Relaxed crystal structures

Cs3Mo2Br9 (P63/mmc), relaxed in r2SCAN+rVV10:
{"group": "P6_3/mmc", "cell": {"a": 7.585, "c": 18.405}, "sites": [["Cs", "2b", 0, 0, 0.25], ["Cs", "4f", "1/3", "2/3", 0.0739], ["Mo", "4f", "1/3", "2/3", 0.6703], ["Br", "6h", 0.4991, -0.0018, 0.25], ["Br", "12k", 0.1732, 0.3464, 0.5911]]}

CsMo3Te6 (P21/m), relaxed in r2SCAN+rVV10:
{"group": "P2_1/m", "cell": {"a": 6.379, "b": 10.57, "c": 9.69, "beta": 89.77}, "sites": [["Cs", "2e", 0.38, 0.75, 0.5095], ["Mo", "2e", 0.1796, 0.75, 0.0035], ["Mo", "4f", 0.1839, 0.0899, 0.0107], ["Te", "2e", 0.5667, 0.75, 0.146], ["Te", "4f", 0.5725, 0.0805, 0.1513], ["Te", "2e", 0.0782, 0.25, 0.2158], ["Te", "4f", 0.0753, 0.5832, 0.205]]}

CsMo3Te6 (P-1), no spin, relaxed in r2SCAN+rVV10:
{"group": "P-1", "cell": {"a": 7.266, "b": 10.763, "c": 10.351, "alpha": 67.79, "beta": 79.89, "gamma": 60.57}, "sites": [["Cs", "2i", 0.5707, 0.2365, 0.482], ["Mo", "2i", 0.8284, 0.6685, 0.9844], ["Mo", "2i", 0.8211, 0.982, 0.988], ["Mo", "2i", 0.8091, 0.2944, 0.9988], ["Te", "2i", 0.5829, 0.8355, 0.1479], ["Te", "2i", 0.5692, 0.156, 0.1595], ["Te", "2i", 0.5926, 0.5119, 0.1374], ["Te", "2i", 0.8994, 0.5168, 0.8036], ["Te", "2i", 0.9286, 0.8634, 0.778], ["Te", "2i", 0.9137, 0.1908, 0.7873]]}

CsMo3Te6 (P-1), no spin, relaxed in r2SCAN+rVV10:
{"group": "P-1", "cell": {"a": 7.267, "b": 10.805, "c": 10.97, "alpha": 60.64, "beta": 70.1, "gamma": 60.3}, "sites": [["Cs", "2i", 0.46, 0.2284, 0.4892], ["Mo", "2i", 0.8334, 0.6701, 0.9827], ["Mo", "2i", 0.8235, 0.9826, 0.9892], ["Mo", "2i", 0.8103, 0.2938, 0.9992], ["Te", "2i", 0.5494, 0.8247, 0.1487], ["Te", "2i", 0.535, 0.1464, 0.1629], ["Te", "2i", 0.566, 0.5035, 0.1361], ["Te", "2i", 0.9423, 0.5292, 0.8015], ["Te", "2i", 0.9735, 0.8816, 0.7748], ["Te", "2i", 0.9545, 0.2058, 0.7853]]}

CsMo3Te6 (P-1), relaxed in r2SCAN+rVV10:
{"group": "P-1", "cell": {"a": 7.267, "b": 10.804, "c": 10.976, "alpha": 60.57, "beta": 69.94, "gamma": 60.31}, "sites": [["Cs", "2i", 0.4593, 0.2283, 0.4892], ["Mo", "2i", 0.8334, 0.6701, 0.9828], ["Mo", "2i", 0.8235, 0.9826, 0.9892], ["Mo", "2i", 0.8103, 0.2938, 0.9992], ["Te", "2i", 0.5487, 0.8246, 0.149], ["Te", "2i", 0.5342, 0.1464, 0.1629], ["Te", "2i", 0.5653, 0.5035, 0.1361], ["Te", "2i", 0.9432, 0.5294, 0.8013], ["Te", "2i", 0.9744, 0.8817, 0.7747], ["Te", "2i", 0.9553, 0.2059, 0.7853]]}

CsMo3Te6 (P-1), relaxed in r2SCAN:
{"group": "P-1", "cell": {"a": 7.306, "b": 10.874, "c": 11.155, "alpha": 61.1, "beta": 70.03, "gamma": 60.29}, "sites": [["Cs", "2i", 0.461, 0.2314, 0.489], ["Mo", "2i", 0.8326, 0.6699, 0.9837], ["Mo", "2i", 0.8237, 0.9826, 0.9893], ["Mo", "2i", 0.8103, 0.2937, 0.9992], ["Te", "2i", 0.5486, 0.8269, 0.1463], ["Te", "2i", 0.5345, 0.1485, 0.1597], ["Te", "2i", 0.5649, 0.5047, 0.134], ["Te", "2i", 0.9418, 0.5266, 0.8067], ["Te", "2i", 0.9743, 0.8778, 0.7805], ["Te", "2i", 0.9565, 0.2022, 0.7903]]}

Mo3Te6Br (P-62m), relaxed in r2SCAN+rVV10:
{"group": "P-62m", "cell": {"a": 6.125, "c": 9.039}, "sites": [["Br", "1b", 0, 0, 0.5], ["Mo", "3f", 0.3288, 0, 0], ["Te", "6i", 0.6643, 0, 0.1995]]}
